Relaxed structures: Im-3m Fe(110) on Imma MgB7(010)

8 cells of Fe(110) on 1 of MgB7(010), with [001] along [100]; the film is strained by +4.3% and +0.2% in the plane and −2.5% along its normal. The learned potential PET-MAD placed the film on the substrate, for up to three pairs of terminations. DFT then relaxed up to 6 Å on each side of the interface, with the rest of the substrate held and the rest of the film rigid, and the same atoms of each slab alone.

The interface (112 B, 48 Fe and 16 Mg atoms), relaxed in r2SCAN+rVV10:
176
Lattice="5.9545 0 0 0 8.0925 0 0 0 46.08" pbc="T T F"
Mg 4.498 1.989 7.099
Mg 5.935 5.217 7.571
B 5.944 7.854 8.013
B 3 4.261 8.084
B 0.029 3.065 8.326
B 2.958 0.984 8.471
B 0.026 1.389 8.772
B 2.97 2.672 8.774
B 4.498 0.346 8.868
B 1.458 0.353 8.864
B 1.521 3.699 8.869
B 4.454 3.698 8.899
B 2.051 5.392 9.061
B 3.911 5.39 9.072
B 0.949 6.776 9.086
B 5.014 6.773 9.092
B 0.932 1.325 10.357
B 5.027 1.327 10.368
B 2.05 2.719 10.369
B 3.91 2.719 10.387
B 1.515 4.409 10.531
B 4.447 4.406 10.547
B 1.471 7.732 10.532
B 4.482 7.734 10.538
B 2.979 5.47 10.584
B 0.001 6.676 10.598
B 0.002 4.97 11.217
B 2.977 7.168 11.222
B 0.001 0.204 11.434
B 2.977 3.841 11.435
Mg 2.977 1.097 12.3
Mg 0 2.95 12.3
Mg 1.489 6.069 12.3
Mg 4.466 6.069 12.3
B 0 0.198 13.171
B 2.977 3.848 13.171
B 0 4.98 13.428
B 2.977 7.159 13.428
B 2.977 5.473 14.043
B 0 6.666 14.043
B 1.506 4.408 14.09
B 4.448 4.408 14.09
B 1.471 7.731 14.09
B 4.484 7.731 14.09
B 0.927 1.322 14.238
B 5.027 1.322 14.238
B 2.05 2.724 14.238
B 3.904 2.724 14.238
B 2.05 5.368 15.57
B 3.904 5.368 15.57
B 0.927 6.771 15.57
B 5.027 6.771 15.57
B 1.471 0.361 15.719
B 4.484 0.361 15.719
B 1.506 3.685 15.719
B 4.448 3.685 15.719
B 0 1.427 15.765
B 2.977 2.619 15.765
B 2.977 0.934 16.38
B 0 3.113 16.38
B 2.977 4.244 16.637
B 0 7.894 16.637
Mg 1.489 2.023 17.508
Mg 4.466 2.023 17.508
Mg 0 5.143 17.508
Mg 2.977 6.996 17.508
B 2.977 4.244 18.379
B 0 7.894 18.379
B 2.977 0.934 18.636
B 0 3.113 18.636
B 1.471 0.361 19.297
B 4.483 0.361 19.297
B 0 1.427 19.251
B 2.977 2.619 19.251
B 1.506 3.685 19.297
B 4.448 3.685 19.297
B 2.05 5.368 19.446
B 3.904 5.368 19.446
B 0.927 6.771 19.446
B 5.027 6.771 19.446
B 0.927 1.322 20.778
B 5.027 1.322 20.778
B 2.05 2.724 20.778
B 3.904 2.724 20.778
B 1.506 4.408 20.927
B 4.448 4.408 20.927
B 1.471 7.731 20.927
B 4.483 7.731 20.927
B 2.977 5.473 20.973
B 0 6.666 20.973
B 0 4.98 21.588
B 2.977 7.159 21.588
B 0 0.198 21.845
B 2.977 3.848 21.845
Mg 2.977 1.097 22.716
Mg 0 2.95 22.716
Mg 1.489 6.069 22.716
Mg 4.466 6.069 22.716
B 0.001 0.217 23.598
B 2.977 3.814 23.592
B 5.952 4.971 23.831
B 2.978 7.157 23.851
B 2.972 5.439 24.428
B 0.001 6.671 24.445
B 1.496 4.385 24.5
B 4.452 4.393 24.511
B 1.465 7.736 24.509
B 4.494 7.731 24.515
B 0.919 1.325 24.692
B 5.034 1.322 24.704
B 2.043 2.708 24.681
B 3.912 2.71 24.692
B 2.017 5.34 25.92
B 3.925 5.347 25.917
B 0.912 6.735 25.965
B 5.036 6.734 25.959
B 4.528 0.345 26.185
B 1.448 0.351 26.153
B 3.008 2.641 26.209
B 1.482 3.696 26.172
B 4.43 3.695 26.203
B 5.914 1.402 26.278
B 3.058 0.991 26.753
B 5.886 3.122 26.875
B 2.95 4.27 27.048
B 0.009 7.812 27.107
Mg 2.957 6.931 27.212
Mg 1.513 2.013 27.73
Fe 4.535 4.208 28.688
Fe 1.579 4.243 29.041
Fe 4.547 0.11 29.096
Fe 0.079 6.276 29.1
Fe 1.641 0.016 29.291
Fe 3.22 2.177 29.442
Fe 5.791 2.283 29.395
Fe 3.095 6.083 29.497
Fe 0.06 4.184 31.07
Fe 0.076 0.133 31.163
Fe 3.078 0.103 31.213
Fe 1.548 2.163 31.194
Fe 3.076 4.178 31.154
Fe 1.515 6.18 31.238
Fe 4.62 6.199 31.239
Fe 4.545 2.132 31.326
Fe 1.564 0.115 33.178
Fe 4.551 0.121 33.185
Fe 0.105 2.145 33.203
Fe 3.029 2.151 33.198
Fe 1.556 4.168 33.152
Fe 4.559 4.164 33.153
Fe 0.081 6.187 33.199
Fe 3.063 6.182 33.179
Fe 0.08 0.118 35.137
Fe 3.057 0.118 35.137
Fe 1.569 2.141 35.137
Fe 4.546 2.141 35.137
Fe 0.08 4.165 35.137
Fe 3.057 4.165 35.137
Fe 1.569 6.188 35.137
Fe 4.546 6.188 35.137
Fe 1.569 0.118 37.106
Fe 4.546 0.118 37.106
Fe 0.08 2.141 37.106
Fe 3.057 2.141 37.106
Fe 1.569 4.165 37.106
Fe 4.546 4.165 37.106
Fe 0.08 6.188 37.106
Fe 3.057 6.188 37.106
Fe 0.08 0.118 39.075
Fe 3.057 0.118 39.075
Fe 1.569 2.141 39.075
Fe 4.546 2.141 39.075
Fe 0.08 4.165 39.075
Fe 3.057 4.165 39.075
Fe 1.569 6.188 39.075
Fe 4.546 6.188 39.075

The slab of Imma MgB7(010) alone (112 B and 16 Mg atoms), relaxed in r2SCAN+rVV10:
128
Lattice="5.9545 0 0 0 8.0925 0 0 0 34.56" pbc="T T F"
Mg 4.498 1.989 6.866
Mg 5.935 5.217 7.337
B 5.944 7.854 7.779
B 3 4.261 7.85
B 0.029 3.065 8.092
B 2.958 0.984 8.237
B 0.026 1.389 8.538
B 2.97 2.672 8.54
B 4.498 0.346 8.634
B 1.458 0.353 8.63
B 1.521 3.699 8.636
B 4.454 3.698 8.666
B 2.051 5.392 8.828
B 3.911 5.39 8.839
B 0.949 6.776 8.852
B 5.014 6.773 8.859
B 0.932 1.325 10.123
B 5.027 1.327 10.135
B 2.05 2.719 10.135
B 3.91 2.719 10.153
B 1.515 4.409 10.297
B 4.447 4.406 10.313
B 1.471 7.732 10.299
B 4.482 7.734 10.305
B 2.979 5.47 10.35
B 0.001 6.676 10.364
B 0.002 4.97 10.984
B 2.977 7.168 10.988
B 0.001 0.204 11.2
B 2.977 3.841 11.201
Mg 2.977 1.097 12.066
Mg 0 2.95 12.066
Mg 1.489 6.069 12.066
Mg 4.466 6.069 12.066
B 0 0.198 12.938
B 2.977 3.848 12.938
B 0 4.98 13.194
B 2.977 7.159 13.194
B 2.977 5.473 13.81
B 0 6.666 13.81
B 1.506 4.408 13.856
B 4.448 4.408 13.856
B 1.471 7.731 13.856
B 4.484 7.731 13.856
B 0.927 1.322 14.004
B 5.027 1.322 14.004
B 2.05 2.724 14.004
B 3.904 2.724 14.004
B 2.05 5.368 15.337
B 3.904 5.368 15.337
B 0.927 6.771 15.337
B 5.027 6.771 15.337
B 1.471 0.361 15.485
B 4.484 0.361 15.485
B 0 1.427 15.531
B 2.977 2.619 15.531
B 1.506 3.685 15.485
B 4.448 3.685 15.485
B 2.977 0.934 16.147
B 0 3.113 16.147
B 2.977 4.244 16.403
B 0 7.894 16.403
Mg 1.489 2.023 17.274
Mg 4.466 2.023 17.274
Mg 0 5.143 17.274
Mg 2.977 6.996 17.274
B 2.977 4.244 18.146
B 0 7.894 18.146
B 2.977 0.934 18.402
B 0 3.113 18.402
B 0 1.427 19.018
B 2.977 2.619 19.018
B 1.471 0.361 19.064
B 4.483 0.361 19.064
B 1.506 3.685 19.064
B 4.448 3.685 19.064
B 2.05 5.368 19.212
B 3.904 5.368 19.212
B 0.927 6.771 19.212
B 5.027 6.771 19.212
B 0.927 1.322 20.545
B 5.027 1.322 20.545
B 2.05 2.724 20.545
B 3.904 2.724 20.545
B 1.506 4.408 20.693
B 4.448 4.408 20.693
B 2.977 5.473 20.739
B 0 6.666 20.739
B 1.471 7.731 20.693
B 4.483 7.731 20.693
B 0 4.98 21.355
B 2.977 7.159 21.355
B 0 0.198 21.611
B 2.977 3.848 21.611
Mg 2.977 1.097 22.483
Mg 0 2.95 22.483
Mg 1.489 6.069 22.483
Mg 4.466 6.069 22.483
B 0 0.222 23.381
B 2.977 3.835 23.357
B 0 4.978 23.605
B 2.977 7.162 23.601
B 2.977 5.458 24.199
B 0 6.668 24.212
B 1.506 4.405 24.269
B 4.448 4.405 24.269
B 1.478 7.74 24.26
B 4.477 7.74 24.261
B 0.93 1.337 24.448
B 5.024 1.337 24.448
B 2.048 2.727 24.452
B 3.906 2.727 24.452
B 2.053 5.354 25.714
B 3.902 5.354 25.714
B 0.964 6.741 25.721
B 4.991 6.741 25.721
B 1.499 0.379 25.917
B 4.456 0.379 25.918
B 1.527 3.686 25.938
B 4.428 3.686 25.938
B 0 1.401 26.032
B 2.977 2.621 25.983
B 0 3.06 26.306
B 0 7.9 26.495
B 2.977 0.989 26.594
B 2.977 4.277 26.822
Mg 2.975 6.948 27.28
Mg 2.977 2.513 28.314

The strained slab of Im-3m Fe(110) alone (48 Fe atoms), relaxed in r2SCAN+rVV10:
48
Lattice="5.9545 0 0 0 8.0925 0 0 0 23.04" pbc="T T F"
Fe 2.948 1.784 6.639
Fe 5.925 1.784 6.639
Fe 1.46 3.807 6.639
Fe 4.437 3.807 6.639
Fe 2.948 5.83 6.639
Fe 5.925 5.83 6.639
Fe 1.46 7.853 6.639
Fe 4.437 7.853 6.639
Fe 1.459 1.784 8.566
Fe 4.437 1.784 8.566
Fe 2.948 3.807 8.566
Fe 5.925 3.807 8.566
Fe 1.459 5.83 8.566
Fe 4.437 5.83 8.566
Fe 2.948 7.853 8.566
Fe 5.925 7.853 8.566
Fe 2.948 1.784 10.548
Fe 5.925 1.784 10.548
Fe 1.459 3.807 10.548
Fe 4.437 3.807 10.548
Fe 2.948 5.83 10.548
Fe 5.925 5.83 10.548
Fe 1.459 7.853 10.548
Fe 4.437 7.853 10.548
Fe 1.459 1.784 12.504
Fe 4.437 1.784 12.504
Fe 2.948 3.807 12.504
Fe 5.925 3.807 12.504
Fe 1.459 5.83 12.504
Fe 4.437 5.83 12.504
Fe 2.948 7.853 12.504
Fe 5.925 7.853 12.504
Fe 2.948 1.784 14.473
Fe 5.925 1.784 14.473
Fe 1.459 3.807 14.473
Fe 4.437 3.807 14.473
Fe 2.948 5.83 14.473
Fe 5.925 5.83 14.473
Fe 1.459 7.853 14.473
Fe 4.437 7.853 14.473
Fe 1.459 1.784 16.442
Fe 4.437 1.784 16.442
Fe 2.948 3.807 16.442
Fe 5.925 3.807 16.442
Fe 1.459 5.83 16.442
Fe 4.437 5.83 16.442
Fe 2.948 7.853 16.442
Fe 5.925 7.853 16.442
